Relaxed structures from a DFT study of Si(nPr)Cl3 adsorbed on β-Si3N4(0001) with 6.0 NH2 and 6.0 NH per nm²

They can include metastable forms and reference structures, such as a clean host or a free molecule. Learned potentials proposed many of the starting structures, and made any amorphous part.

A slab (C3Cl3H52N69Si46), relaxed in r2SCAN+rVV10 with the first 60 atoms held:
173
Lattice="13.1581 0 0 -6.5791 11.3953 0 0 0 30" pbc="T T F"
H 10.907 0.976 5
H 6.859 1.361 5
H 1.971 1.461 5
H 4.328 4.775 5
H 0.28 5.159 5
H 8.55 5.26 5
H -2.251 8.573 5
H 6.859 8.957 5
H 1.971 9.058 5
H 4.546 1.866 5.36
H -0.657 2.727 5.36
H 9.268 3.005 5.359
H -2.033 5.664 5.36
H 5.922 6.525 5.36
H 2.689 6.803 5.359
H 4.546 9.463 5.36
H -0.657 10.323 5.36
H -3.89 10.602 5.359
N 8.772 0 6.197
Si 10.487 0.212 6.197
Si 7.731 1.379 6.197
Si 1.52 2.207 6.197
N -0.203 2.392 6.197
N 4.609 2.426 6.197
N 8.752 2.779 6.197
N 2.193 3.798 6.197
Si 3.908 4.011 6.197
Si 1.152 5.177 6.197
Si 8.099 6.006 6.197
N -1.97 6.225 6.197
N 6.376 6.191 6.197
N 2.173 6.577 6.197
N -4.386 7.597 6.197
Si -2.672 7.809 6.197
Si 7.731 8.975 6.197
Si 1.52 9.804 6.197
N -0.203 9.989 6.197
N 4.609 10.023 6.197
N -4.406 10.375 6.197
N 4.386 0 7.649
N 10.985 1.02 7.649
N 1.97 1.372 7.649
N 6.782 1.406 7.649
Si 5.059 1.591 7.649
Si -1.152 2.42 7.649
Si 9.251 3.586 7.649
N -2.193 3.799 7.649
N 4.406 4.818 7.649
N 0.203 5.205 7.649
N 8.549 5.171 7.649
Si -1.52 5.389 7.649
Si 5.427 6.218 7.649
Si 2.672 7.384 7.649
N 4.386 7.597 7.649
N -2.173 8.617 7.649
N 1.97 8.969 7.649
N 6.782 9.003 7.649
Si 5.059 9.188 7.649
Si -1.152 10.017 7.649
Si -3.908 11.183 7.649
N 8.772 0 9.131
Si 10.493 0.201 9.102
Si 7.738 1.39 9.102
Si 1.506 2.208 9.101
N -0.219 2.393 9.095
N 4.618 2.413 9.095
N 8.761 2.792 9.095
N 2.193 3.799 9.13
Si 3.914 3.999 9.102
Si 1.159 5.189 9.101
Si 8.085 6.006 9.102
N -1.962 6.211 9.096
N 6.36 6.19 9.095
N 2.18 6.591 9.095
N -4.386 7.597 9.132
Si -2.665 7.797 9.102
Si 7.738 8.987 9.102
Si 1.505 9.805 9.102
N -0.219 9.988 9.095
N 4.618 10.011 9.095
N -4.398 10.388 9.094
N 4.386 0 10.649
N 10.99 1.004 10.556
N 1.953 1.376 10.553
N 6.795 1.419 10.556
Si 5.075 1.587 10.557
Si -1.161 2.408 10.557
Si 9.247 3.6 10.556
N 4.411 4.802 10.556
N 0.215 5.218 10.556
N 8.531 5.174 10.556
Si -1.504 5.386 10.557
Si 5.415 6.208 10.556
Si 2.667 7.401 10.556
N 4.386 7.598 10.648
N -2.167 8.598 10.557
N 1.952 8.973 10.557
N 6.795 9.015 10.557
Si 5.075 9.185 10.557
Si -1.163 10.005 10.557
Si -3.912 11.198 10.556
N -2.192 3.798 10.652
N -0.153 2.418 11.938
N 4.566 2.453 11.939
N 8.755 2.722 11.938
N 6.419 6.22 11.938
N -2.015 6.25 11.942
N 2.176 6.523 11.938
N -0.157 10.015 11.939
N 4.563 10.05 11.939
N -4.405 10.319 11.935
Si 10.475 0.228 12.017
Si 7.722 1.362 12.02
Si 1.543 2.206 12.019
Si 3.9 4.025 12.02
Si 1.149 5.159 12.014
Si 8.113 6.006 12.017
Si -2.683 7.824 12.021
Si 7.723 8.959 12.02
Si 1.537 9.805 12.02
N 8.772 -0.001 12.184
N 2.195 3.797 12.179
N 8.771 7.594 12.186
H 4.142 1.82 12.618
H 9.51 2.679 12.622
H -0.495 3.089 12.624
H -2.437 5.615 12.619
H 2.935 6.475 12.618
H 6.079 6.896 12.621
H 4.146 9.418 12.621
H -3.653 10.284 12.622
H -0.497 10.693 12.621
N 10.921 1.13 13.427
N 6.723 1.292 13.428
N 2.116 1.374 13.416
N 4.331 4.927 13.43
N 0.155 5.102 13.435
N 8.665 5.164 13.425
N -2.244 8.728 13.427
N 6.724 8.893 13.431
N 2.1 8.974 13.427
H 8.34 4.213 13.538
H 1.793 0.429 13.567
H 11.911 1.297 13.552
H 6.049 2.031 13.564
H 5.309 5.131 13.575
H -0.485 5.877 13.555
H 1.796 8.02 13.56
H -1.265 8.937 13.566
H 6.059 9.641 13.563
H 10.514 0.769 14.28
H 7.214 1.072 14.283
H 2.09 1.913 14.27
H 3.889 4.605 14.28
H 0.7 4.944 14.275
H 8.559 5.691 14.281
H -2.685 8.42 14.281
H 7.223 8.685 14.285
H 2.04 9.507 14.283
H -2.409 6.052 15.104
H -1.31 3.71 15.176
C -2.403 6.067 16.196
Cl -0.101 0.787 16.25
C -1.345 3.764 16.271
Cl 1.841 3.468 16.414
H -0.305 5.653 16.419
H 9.792 5.68 16.538
H -2.317 7.103 16.53
H 10.862 3.314 16.579
C -1.258 5.223 16.74
Si 0.004 2.706 16.941
H -1.258 5.261 17.834
Cl -0.054 2.642 18.981

A slab (C3Cl3H52N69Si46), relaxed in r2SCAN+rVV10 with the first 60 atoms held:
173
Lattice="13.1581 0 0 -6.5791 11.3953 0 0 0 30" pbc="T T F"
H 10.907 0.976 5
H 6.859 1.361 5
H 1.971 1.461 5
H 4.328 4.775 5
H 0.28 5.159 5
H 8.55 5.26 5
H -2.251 8.573 5
H 6.859 8.957 5
H 1.971 9.058 5
H 4.546 1.866 5.36
H -0.657 2.727 5.36
H 9.268 3.005 5.359
H -2.033 5.664 5.36
H 5.922 6.525 5.36
H 2.689 6.803 5.359
H 4.546 9.463 5.36
H -0.657 10.323 5.36
H -3.89 10.602 5.359
N 8.772 0 6.197
Si 10.487 0.212 6.197
Si 7.731 1.379 6.197
Si 1.52 2.207 6.197
N -0.203 2.392 6.197
N 4.609 2.426 6.197
N 8.752 2.779 6.197
N 2.193 3.798 6.197
Si 3.908 4.011 6.197
Si 1.152 5.177 6.197
Si 8.099 6.006 6.197
N -1.97 6.225 6.197
N 6.376 6.191 6.197
N 2.173 6.577 6.197
N -4.386 7.597 6.197
Si -2.672 7.809 6.197
Si 7.731 8.975 6.197
Si 1.52 9.804 6.197
N -0.203 9.989 6.197
N 4.609 10.023 6.197
N -4.406 10.375 6.197
N 4.386 0 7.649
N 10.985 1.02 7.649
N 1.97 1.372 7.649
N 6.782 1.406 7.649
Si 5.059 1.591 7.649
Si -1.152 2.42 7.649
Si 9.251 3.586 7.649
N -2.193 3.799 7.649
N 4.406 4.818 7.649
N 0.203 5.205 7.649
N 8.549 5.171 7.649
Si -1.52 5.389 7.649
Si 5.427 6.218 7.649
Si 2.672 7.384 7.649
N 4.386 7.597 7.649
N -2.173 8.617 7.649
N 1.97 8.969 7.649
N 6.782 9.003 7.649
Si 5.059 9.188 7.649
Si -1.152 10.017 7.649
Si -3.908 11.183 7.649
N 8.772 0 9.132
Si 10.493 0.2 9.103
Si 7.737 1.391 9.102
Si 1.506 2.208 9.102
N -0.219 2.39 9.095
N 4.618 2.414 9.095
N 8.76 2.792 9.095
N 2.193 3.798 9.13
Si 3.914 3.999 9.102
Si 1.159 5.188 9.101
Si 8.085 6.006 9.102
N -1.963 6.211 9.095
N 6.36 6.191 9.095
N 2.181 6.59 9.095
N -4.387 7.597 9.132
Si -2.665 7.797 9.102
Si 7.738 8.987 9.102
Si 1.506 9.805 9.101
N -0.219 9.989 9.095
N 4.616 10.009 9.096
N -4.399 10.389 9.095
N 4.385 0.002 10.648
N 10.991 1 10.558
N 1.952 1.377 10.557
N 6.795 1.42 10.557
Si 5.074 1.589 10.558
Si -1.163 2.407 10.558
Si 9.247 3.601 10.557
N -2.193 3.797 10.649
N 4.41 4.802 10.556
N 0.216 5.217 10.553
N 8.531 5.174 10.557
Si -1.504 5.384 10.555
Si 5.416 6.206 10.557
Si 2.666 7.398 10.557
N -2.169 8.6 10.556
N 1.952 8.972 10.557
N 6.794 9.017 10.557
Si 5.074 9.183 10.557
Si -1.166 10.007 10.555
Si -3.913 11.2 10.557
N 4.385 7.596 10.652
N -0.158 2.418 11.94
N 4.563 2.454 11.94
N 8.754 2.724 11.939
N 6.423 6.22 11.938
N -2.017 6.251 11.935
N 2.17 6.522 11.94
N -0.162 10.022 11.937
N 4.558 10.046 11.941
N -4.404 10.322 11.939
Si 10.475 0.227 12.022
Si 7.723 1.364 12.021
Si 1.537 2.209 12.021
Si 3.896 4.027 12.019
Si 1.14 5.157 12.018
Si 8.118 6.007 12.02
Si -2.679 7.823 12.02
Si 7.726 8.958 12.017
Si 1.532 9.809 12.014
N 8.771 -0.001 12.186
N 2.193 3.798 12.18
N -4.384 7.596 12.184
H 4.143 1.822 12.621
H 9.511 2.679 12.621
H -0.495 3.101 12.618
H -2.425 5.618 12.623
H 2.93 6.469 12.618
H 6.083 6.895 12.622
H 4.142 9.411 12.62
H -3.648 10.278 12.622
H -0.501 10.7 12.618
N 10.914 1.129 13.428
N 6.722 1.293 13.429
N 2.101 1.381 13.43
N 4.338 4.933 13.426
N 0.132 5.076 13.415
N 8.678 5.176 13.428
N -2.238 8.722 13.43
N 6.724 8.892 13.428
N 2.064 8.961 13.432
H 1.704 8.018 13.516
H 1.788 0.431 13.57
H 11.893 1.341 13.561
H 6.051 2.036 13.56
H 8.368 4.224 13.565
H 5.323 5.125 13.55
H -0.527 5.825 13.567
H -1.258 8.924 13.563
H 6.074 9.654 13.556
H 10.487 0.803 14.283
H 7.22 1.088 14.285
H 2.037 1.922 14.282
H 3.918 4.59 14.279
H 0.613 4.83 14.268
H 8.627 5.711 14.283
H -2.666 8.392 14.285
H 7.232 8.698 14.28
H 1.878 9.482 14.28
H 4.329 9.731 15.033
H 3.408 7.361 15.209
C 4.472 9.721 16.115
Cl 0.27 7.103 16.328
C 3.453 7.408 16.304
H 5.47 9.325 16.316
Cl 2.223 4.423 16.384
H 4.439 10.749 16.48
H 4.398 6.937 16.597
H 2.414 9.287 16.572
C 3.403 8.865 16.782
Si 2.074 6.386 16.971
H 3.519 8.898 17.869
Cl 2.063 6.399 19.013

A slab (C3Cl3H52N69Si46), relaxed in r2SCAN+rVV10 with the first 60 atoms held:
173
Lattice="13.1581 0 0 -6.5791 11.3953 0 0 0 30" pbc="T T F"
H 10.907 0.976 5
H 6.859 1.361 5
H 1.971 1.461 5
H 4.328 4.775 5
H 0.28 5.159 5
H 8.55 5.26 5
H -2.251 8.573 5
H 6.859 8.957 5
H 1.971 9.058 5
H 4.546 1.866 5.36
H -0.657 2.727 5.36
H 9.268 3.005 5.359
H -2.033 5.664 5.36
H 5.922 6.525 5.36
H 2.689 6.803 5.359
H 4.546 9.463 5.36
H -0.657 10.323 5.36
H -3.89 10.602 5.359
N 8.772 0 6.197
Si 10.487 0.212 6.197
Si 7.731 1.379 6.197
Si 1.52 2.207 6.197
N -0.203 2.392 6.197
N 4.609 2.426 6.197
N 8.752 2.779 6.197
N 2.193 3.798 6.197
Si 3.908 4.011 6.197
Si 1.152 5.177 6.197
Si 8.099 6.006 6.197
N -1.97 6.225 6.197
N 6.376 6.191 6.197
N 2.173 6.577 6.197
N -4.386 7.597 6.197
Si -2.672 7.809 6.197
Si 7.731 8.975 6.197
Si 1.52 9.804 6.197
N -0.203 9.989 6.197
N 4.609 10.023 6.197
N -4.406 10.375 6.197
N 4.386 0 7.649
N 10.985 1.02 7.649
N 1.97 1.372 7.649
N 6.782 1.406 7.649
Si 5.059 1.591 7.649
Si -1.152 2.42 7.649
Si 9.251 3.586 7.649
N -2.193 3.799 7.649
N 4.406 4.818 7.649
N 0.203 5.205 7.649
N 8.549 5.171 7.649
Si -1.52 5.389 7.649
Si 5.427 6.218 7.649
Si 2.672 7.384 7.649
N 4.386 7.597 7.649
N -2.173 8.617 7.649
N 1.97 8.969 7.649
N 6.782 9.003 7.649
Si 5.059 9.188 7.649
Si -1.152 10.017 7.649
Si -3.908 11.183 7.649
N 8.772 0 9.132
Si 10.493 0.201 9.102
Si 7.738 1.39 9.102
Si 1.505 2.208 9.102
N -0.22 2.391 9.095
N 4.617 2.413 9.095
N 8.76 2.792 9.095
N 2.192 3.798 9.13
Si 3.913 3.998 9.1
Si 1.158 5.189 9.103
Si 8.086 6.007 9.102
N -1.962 6.211 9.096
N 6.361 6.192 9.094
N 2.18 6.591 9.095
N -4.386 7.597 9.131
Si -2.664 7.797 9.102
Si 7.738 8.987 9.101
Si 1.505 9.805 9.101
N -0.219 9.988 9.095
N 4.617 10.01 9.095
N -4.399 10.389 9.095
N 4.385 0 10.648
N 10.99 1.002 10.557
N 1.952 1.376 10.557
N 6.795 1.419 10.557
Si 5.075 1.587 10.556
Si -1.163 2.408 10.558
Si 9.246 3.602 10.557
N -2.193 3.798 10.65
N 4.41 4.804 10.55
N 0.216 5.218 10.558
N 8.531 5.175 10.557
Si -1.504 5.385 10.558
Si 5.417 6.209 10.555
Si 2.667 7.4 10.556
N -2.168 8.598 10.557
N 1.952 8.973 10.557
N 6.795 9.016 10.556
Si 5.075 9.185 10.557
Si -1.165 10.005 10.556
Si -3.913 11.199 10.557
N 4.386 7.599 10.65
N -0.157 2.418 11.94
N 4.563 2.454 11.936
N 8.752 2.725 11.938
N -2.016 6.249 11.941
N 6.422 6.219 11.936
N 2.176 6.522 11.938
N -0.16 10.02 11.938
N 4.562 10.05 11.941
N -4.405 10.322 11.939
Si 10.475 0.229 12.021
Si 7.722 1.364 12.021
Si 1.538 2.209 12.021
Si 3.897 4.027 12.009
Si 1.144 5.16 12.022
Si 8.116 6.006 12.021
Si -2.68 7.822 12.021
Si 7.726 8.957 12.016
Si 1.534 9.807 12.017
N 8.771 -0.001 12.187
N 2.194 3.799 12.177
N -4.385 7.595 12.182
H 4.144 1.823 12.619
H 9.507 2.684 12.623
H -0.496 3.093 12.624
H -2.43 5.617 12.624
H 2.934 6.473 12.619
H 6.076 6.882 12.629
H 4.141 9.412 12.615
H -3.649 10.278 12.621
H -0.498 10.7 12.618
N 10.913 1.136 13.425
N 6.722 1.294 13.429
N 2.105 1.385 13.429
N 4.342 4.925 13.422
N 0.152 5.091 13.434
N 8.671 5.176 13.432
N -2.243 8.725 13.428
N 6.727 8.895 13.432
N 2.085 8.963 13.426
H 5.332 5.087 13.548
H 1.75 8.016 13.539
H 1.796 0.436 13.579
H 11.891 1.342 13.565
H 6.054 2.039 13.566
H 8.353 4.226 13.567
H -0.519 5.833 13.572
H -1.264 8.936 13.559
H 6.088 9.668 13.558
H 10.473 0.826 14.281
H 7.217 1.082 14.284
H 2.073 1.929 14.28
H 3.941 4.517 14.257
H 0.656 4.883 14.286
H 8.595 5.712 14.285
H -2.668 8.397 14.284
H 7.254 8.719 14.278
H 1.981 9.493 14.281
H 4.34 9.818 14.933
H 3.814 7.285 15.157
C 4.488 9.888 16.012
C 3.846 7.45 16.241
H 5.849 8.231 16.201
H 5.259 10.637 16.205
Cl 5.983 5.063 16.5
H 2.838 7.761 16.544
H 3.554 10.248 16.454
Cl 2.719 4.456 16.576
C 4.873 8.533 16.591
Si 4.17 5.83 17.054
H 4.981 8.613 17.677
Cl 4.171 6.018 19.088

A slab (C3Cl3H52N69Si46), relaxed in r2SCAN+rVV10 with the first 60 atoms held:
173
Lattice="13.1581 0 0 -6.5791 11.3953 0 0 0 30" pbc="T T F"
H 10.907 0.976 5
H 6.859 1.361 5
H 1.971 1.461 5
H 4.328 4.775 5
H 0.28 5.159 5
H 8.55 5.26 5
H -2.251 8.573 5
H 6.859 8.957 5
H 1.971 9.058 5
H 4.546 1.866 5.36
H -0.657 2.727 5.36
H 9.268 3.005 5.359
H -2.033 5.664 5.36
H 5.922 6.525 5.36
H 2.689 6.803 5.359
H 4.546 9.463 5.36
H -0.657 10.323 5.36
H -3.89 10.602 5.359
N 8.772 0 6.197
Si 10.487 0.212 6.197
Si 7.731 1.379 6.197
Si 1.52 2.207 6.197
N -0.203 2.392 6.197
N 4.609 2.426 6.197
N 8.752 2.779 6.197
N 2.193 3.798 6.197
Si 3.908 4.011 6.197
Si 1.152 5.177 6.197
Si 8.099 6.006 6.197
N -1.97 6.225 6.197
N 6.376 6.191 6.197
N 2.173 6.577 6.197
N -4.386 7.597 6.197
Si -2.672 7.809 6.197
Si 7.731 8.975 6.197
Si 1.52 9.804 6.197
N -0.203 9.989 6.197
N 4.609 10.023 6.197
N -4.406 10.375 6.197
N 4.386 0 7.649
N 10.985 1.02 7.649
N 1.97 1.372 7.649
N 6.782 1.406 7.649
Si 5.059 1.591 7.649
Si -1.152 2.42 7.649
Si 9.251 3.586 7.649
N -2.193 3.799 7.649
N 4.406 4.818 7.649
N 0.203 5.205 7.649
N 8.549 5.171 7.649
Si -1.52 5.389 7.649
Si 5.427 6.218 7.649
Si 2.672 7.384 7.649
N 4.386 7.597 7.649
N -2.173 8.617 7.649
N 1.97 8.969 7.649
N 6.782 9.003 7.649
Si 5.059 9.188 7.649
Si -1.152 10.017 7.649
Si -3.908 11.183 7.649
N 8.772 0 9.131
Si 10.493 0.201 9.102
Si 7.738 1.39 9.102
Si 1.506 2.208 9.101
N -0.219 2.393 9.094
N 4.617 2.413 9.096
N 8.759 2.793 9.095
N 2.192 3.799 9.13
Si 3.913 3.999 9.103
Si 1.159 5.189 9.102
Si 8.085 6.006 9.102
N -1.962 6.212 9.095
N 6.36 6.19 9.095
N 2.181 6.591 9.095
N -4.386 7.597 9.131
Si -2.665 7.797 9.1
Si 7.738 8.987 9.103
Si 1.506 9.805 9.101
N -0.219 9.989 9.095
N 4.617 10.01 9.095
N -4.398 10.389 9.095
N 10.99 1.004 10.555
N 1.952 1.378 10.554
N 6.795 1.419 10.557
Si 5.074 1.588 10.558
Si -1.163 2.41 10.556
Si 9.246 3.603 10.557
N -2.194 3.799 10.648
N 4.411 4.8 10.557
N 0.216 5.22 10.557
N 8.53 5.175 10.557
Si -1.504 5.386 10.556
Si 5.415 6.206 10.557
Si 2.668 7.4 10.557
N 4.386 7.597 10.649
N -2.168 8.599 10.555
N 1.953 8.973 10.555
N 6.795 9.015 10.557
Si 5.076 9.184 10.556
Si -1.163 10.005 10.557
Si -3.913 11.199 10.557
N 4.386 0 10.652
N -0.158 2.421 11.936
N 4.564 2.452 11.942
N 8.754 2.727 11.94
N 6.419 6.216 11.94
N -2.02 6.251 11.938
N 2.175 6.524 11.94
N -0.154 10.017 11.94
N 4.567 10.051 11.938
N -4.406 10.321 11.937
Si 10.481 0.229 12.019
Si 7.726 1.363 12.017
Si 1.536 2.21 12.018
Si 3.898 4.025 12.021
Si 1.145 5.162 12.021
Si 8.113 6.006 12.021
Si -2.689 7.822 12.012
Si 7.721 8.96 12.022
Si 1.543 9.808 12.017
N 8.776 0.002 12.182
N 2.193 3.8 12.182
N 8.768 7.596 12.184
H 4.139 1.82 12.621
H 9.512 2.681 12.62
H -0.498 3.094 12.622
H -2.441 5.618 12.619
H 2.936 6.472 12.617
H 6.077 6.889 12.625
H 4.155 9.42 12.624
H -3.659 10.29 12.629
H -0.485 10.71 12.611
N 10.919 1.13 13.428
N 6.724 1.287 13.428
N 2.099 1.374 13.416
N 4.333 4.927 13.431
N 0.144 5.093 13.428
N 8.677 5.176 13.429
N -2.234 8.726 13.416
N 6.725 8.891 13.433
N 2.111 8.978 13.422
H 6.047 2.028 13.549
H -1.244 8.905 13.517
H 1.783 0.428 13.565
H 11.899 1.332 13.566
H 8.364 4.225 13.563
H 5.312 5.124 13.578
H -0.533 5.832 13.559
H 1.821 8.019 13.552
H 6.065 9.643 13.573
H 10.486 0.805 14.281
H 7.24 1.129 14.283
H 2.089 1.907 14.274
H 3.887 4.61 14.281
H 0.634 4.88 14.286
H 8.607 5.712 14.283
H -2.642 8.387 14.277
H 7.228 8.68 14.284
H 2.045 9.507 14.28
H 0.058 7.978 15.207
H -0.951 10.405 15.163
Cl 4.444 1.98 16.081
Cl -4.139 10.725 16.181
C 0.072 8.058 16.296
C -0.954 10.387 16.259
H -2.019 8.525 16.507
H 1.047 8.455 16.588
H -0.019 10.857 16.586
H -0.017 7.051 16.708
Si 4.239 0.08 16.805
C -1.054 8.954 16.796
H -1.05 8.976 17.89
Cl 4.177 0.202 18.845
